Relaxed surfaces of K2TbNb5O15 (P4/mbm)

Miller indices refer to the conventional cell with roughly a = 12.8 Å, c = 4.0 Å. A slab's termination, or an adsorbate's site, needn't be the most stable one. Unless it was free, the lattice is the bulk crystal's, which may come from another functional.

A (101) slab (12 K, 30 Nb, 90 O and 6 Tb atoms), relaxed in r2SCAN with the first 56 atoms held:
138
Lattice="12.558 0 0 0 13.1497 0 0 0 27.6205" pbc="T T F"
O 6.299 12.99 11.605
O 7.253 6.065 11.714
K 10.419 6.268 11.651
O 3.553 12.282 11.825
Nb 11.598 12.337 11.808
Nb 5.319 11.437 12.088
O 9.832 11.492 12.07
K 4.14 4.356 12.245
O 0.974 4.559 12.182
O 0.02 10.784 12.29
O 7.021 10.461 12.391
O 10.207 3.244 12.59
Nb 8.947 9.805 12.594
O 4.633 9.597 12.659
Tb 0 2.314 12.879
O 6.279 2.314 12.879
Nb 0 8.889 12.879
O 1.984 8.908 12.873
O 10.574 8.869 12.885
O 7.925 8.18 13.099
O 2.351 1.383 13.168
Nb 3.611 7.972 13.164
O 5.537 7.317 13.367
K 8.418 0.271 13.513
O 12.538 6.994 13.468
O 11.584 0.069 13.576
O 2.726 6.285 13.688
Nb 7.239 6.341 13.67
O 9.005 5.495 13.933
Nb 0.96 5.44 13.95
O 5.305 11.712 14.044
K 2.139 11.509 14.107
O 6.259 4.787 14.153
O 11.816 4.464 14.253
O 1.646 3.601 14.521
Nb 9.89 3.809 14.457
O 8.63 10.397 14.452
O 4.295 2.912 14.735
Nb 6.279 2.892 14.741
O 8.263 2.873 14.748
O 0 9.467 14.741
Tb 6.279 9.467 14.741
Nb 2.668 1.976 15.026
O 10.912 2.184 14.962
O 3.928 8.537 15.03
O 0.742 1.32 15.23
O 6.299 0.997 15.33
O 7.253 7.222 15.439
K 10.419 7.425 15.376
Nb 11.598 0.344 15.533
O 3.553 0.289 15.55
Nb 5.319 12.594 15.812
O 9.832 12.649 15.795
O 0.974 5.716 15.907
K 4.14 5.513 15.97
O 0.02 11.941 16.015
O 11.575 11.842 6.881
O 9.535 9.932 7.995
O 0.031 9.364 8.168
Nb 11.299 10.768 8.202
K 3.929 2.774 8.526
O 0.985 3.099 8.611
K 8.477 0.085 8.677
O 10.442 1.898 8.935
O 7.873 6.948 8.944
O 2.271 7.691 8.894
O 6.193 1.3 9.123
O 5.397 5.559 9.087
Nb 9.068 8.351 9.054
O 0.189 5.906 9.175
Nb 0.409 7.715 9.233
O 5.036 8.181 9.168
O 10.707 7.688 9.297
O 2.318 0.413 9.419
Tb 0.114 1.159 9.441
K 3.002 10.717 9.426
Nb 3.958 6.768 9.509
O 11.455 11.932 9.688
O 2.695 5.057 9.84
O 8.803 4.337 9.891
Nb 0.978 4.213 10.066
Nb 7.148 5.177 10.051
O 5.37 10.56 10.436
Nb 9.998 2.736 10.496
O 11.588 3.846 10.451
O 6.288 3.677 10.583
O 8.511 9.112 10.641
Nb 6.357 1.634 10.874
O 8.313 1.766 10.87
O 4.246 1.811 11.01
O 1.291 2.36 10.978
O 0.24 8.209 10.955
Nb 2.723 0.768 11.217
O 11.18 1.173 11.239
Tb 6.124 8.611 11.192
O 4.065 7.136 11.328
O 0.774 13.053 11.404
O 7.053 11.877 16.216
O 10.344 4.644 16.292
Tb 12.403 3.17 16.429
O 4.901 10.608 16.381
Nb 9.002 11.012 16.404
O 7.57 9.42 16.643
O 10.525 9.969 16.61
O 6.519 3.571 16.666
Nb 0.078 10.147 16.746
O 2.034 10.015 16.75
O 2.232 2.669 16.979
O 0.009 8.104 17.037
Nb 3.719 9.045 17.124
O 11.649 1.221 17.184
O 5.309 7.935 17.169
Nb 0.869 6.604 17.569
Nb 7.257 7.568 17.554
O 2.524 7.444 17.73
O 8.974 6.724 17.78
O 5.176 12.998 17.932
Nb 10.237 5.013 18.112
K 9.281 1.064 18.195
Tb 6.393 10.622 18.179
O 8.597 11.368 18.201
O 4.428 4.093 18.324
Nb 6.688 4.066 18.388
O 6.468 5.875 18.445
O 11.315 3.6 18.453
O 11.676 6.222 18.534
O 12.472 10.481 18.497
Nb 2.789 3.43 18.566
O 8.55 4.09 18.726
O 1.594 4.833 18.676
O 4.163 9.883 18.686
K 2.198 11.696 18.943
O 7.264 8.681 19.01
K 10.208 9.006 19.094
Nb 5.02 1.013 19.418
O 6.31 2.416 19.452
O 3.256 1.849 19.625
O 5.296 13.089 20.74

A (111) slab (12 K, 30 Nb, 90 O and 6 Tb atoms), relaxed in r2SCAN with the first 50 atoms held:
138
Lattice="13.1497 0 0 1.1569 13.0987 0 0 0 26.2732" pbc="T T F"
K 2.797 0.642 11.351
O 11.993 4.961 11.351
K 8.039 9.279 11.351
O 5.996 11.51 11.351
O 10.706 0.052 11.608
O 6.99 4.11 11.608
O 2.815 8.597 11.586
Nb 4.502 7.6 11.837
Nb 1.97 10.365 11.837
O 6.127 6.476 12.03
O 14.143 12.083 12.03
O 2.594 3.695 12.191
O 11.062 8.809 12.191
Nb 12.331 0.888 12.383
Nb 7.966 5.655 12.383
O 11.395 2.53 12.566
O 9.519 4.579 12.566
K 0.885 6.83 12.567
O 5.438 9.076 12.578
O 3.523 11.167 12.578
O 5.77 2.095 12.745
O 9.748 12.113 12.745
O 0.868 1.588 13.137
Tb 4.84 4.431 13.137
Nb 11.414 4.431 13.137
O 8.811 7.274 13.137
Nb 5.418 10.98 13.137
Tb 11.993 10.98 13.137
O 3.909 6.767 13.528
O 1.088 9.848 13.528
K 8.794 2.031 13.706
O 13.31 4.283 13.707
O 11.434 6.332 13.707
O 7.313 10.793 13.695
O 5.398 12.885 13.695
Nb 1.713 3.206 13.891
Nb 10.498 7.974 13.891
O 11.766 0.053 14.082
O 7.085 5.167 14.082
O 3.552 2.386 14.243
O 9.843 9.878 14.243
Nb 5.177 1.262 14.436
Nb 8.866 11.596 14.436
O 6.864 0.265 14.687
O 2.689 4.752 14.665
O 12.123 8.81 14.665
O 10.836 3.901 14.922
K 6.882 8.22 14.922
O 4.84 10.451 14.922
K 2.797 12.681 14.922
O 5.941 7.801 6.972
O 2.297 11.781 6.972
O 0.392 1.229 7.531
O 8.412 6.832 7.531
K 4.57 1.999 7.757
K 9.547 10.926 7.757
O 7.338 12.738 7.858
O 3.761 9.463 7.999
Nb 5.524 8.768 8.33
Nb 3.223 11.281 8.33
O 3.98 4.676 8.705
O 12.162 10.102 8.705
O 12.419 3.621 8.752
O 10.696 5.503 8.752
O 6.725 10.157 8.763
O 4.713 12.355 8.763
Nb 0.427 2.147 8.985
Nb 9.33 6.786 8.985
K 9.585 2.756 9.122
K 1.941 7.796 9.089
O 6.738 3.226 9.205
O 10.959 12.977 9.205
Nb 6.674 12.13 9.376
O 2.216 2.591 9.459
O 9.929 8.529 9.459
O 1.218 5.249 9.745
Nb 12.459 5.388 9.668
O 12.49 7.301 9.745
Tb 5.923 5.28 9.838
O 5.301 7.643 9.834
O 2.083 11.158 9.834
Tb 12.934 11.985 9.838
O 5.338 0.882 10.146
O 8.502 11.789 10.146
Nb 2.977 4.318 10.202
Nb 11.716 9.135 10.202
O 12.88 1 10.33
O 8.125 6.193 10.33
Nb 6.381 2.311 10.816
Nb 10.016 12.702 10.816
O 4.714 3.597 10.881
O 11.152 10.928 10.881
O 8.082 1.38 11.026
O 3.639 5.984 10.972
O 13.434 9.648 10.972
O 5.854 3.064 15.067
O 10.72 12.111 15.067
O 1.628 7.51 15.227
O 4.953 5.407 15.529
O 12.975 11.007 15.529
Nb 3.291 6.51 15.627
Nb 13.928 9.255 15.627
O 1.382 2.658 15.79
O 9.923 7.693 15.79
Nb 6.762 4.482 16.092
Nb 12.213 12.891 16.092
O 10.396 1.544 16.299
O 8.449 3.671 16.299
O 4.432 1.249 16.366
Tb 3.811 3.547 16.448
K 12.906 5.797 16.428
O 4.184 8.052 16.357
O 2.392 10.009 16.357
Tb 11.021 10.034 16.448
O 8.787 10.854 16.366
Nb 4.305 9.961 16.643
O 12.938 0.361 16.744
O 7.495 6.307 16.744
Nb 10.25 3.365 17.104
O 2.752 5.525 17.064
O 12.899 8.804 17.064
Nb 0.548 1.938 17.286
Nb 9.132 6.925 17.286
O 5.786 3.926 17.52
O 11.573 11.967 17.52
O 6.725 12.177 17.522
O 12.34 3.186 17.642
O 10.256 5.462 17.642
O 5.965 9.6 17.61
O 4.091 11.646 17.61
Nb 4.012 0.156 17.913
Nb 7.662 10.532 17.913
O 2.18 1.556 18.096
O 8.895 8.584 18.096
O 9.606 2.775 18.593
K 7.471 0.821 19.096
O 4.595 0.738 19.436
O 8.293 11.062 19.436
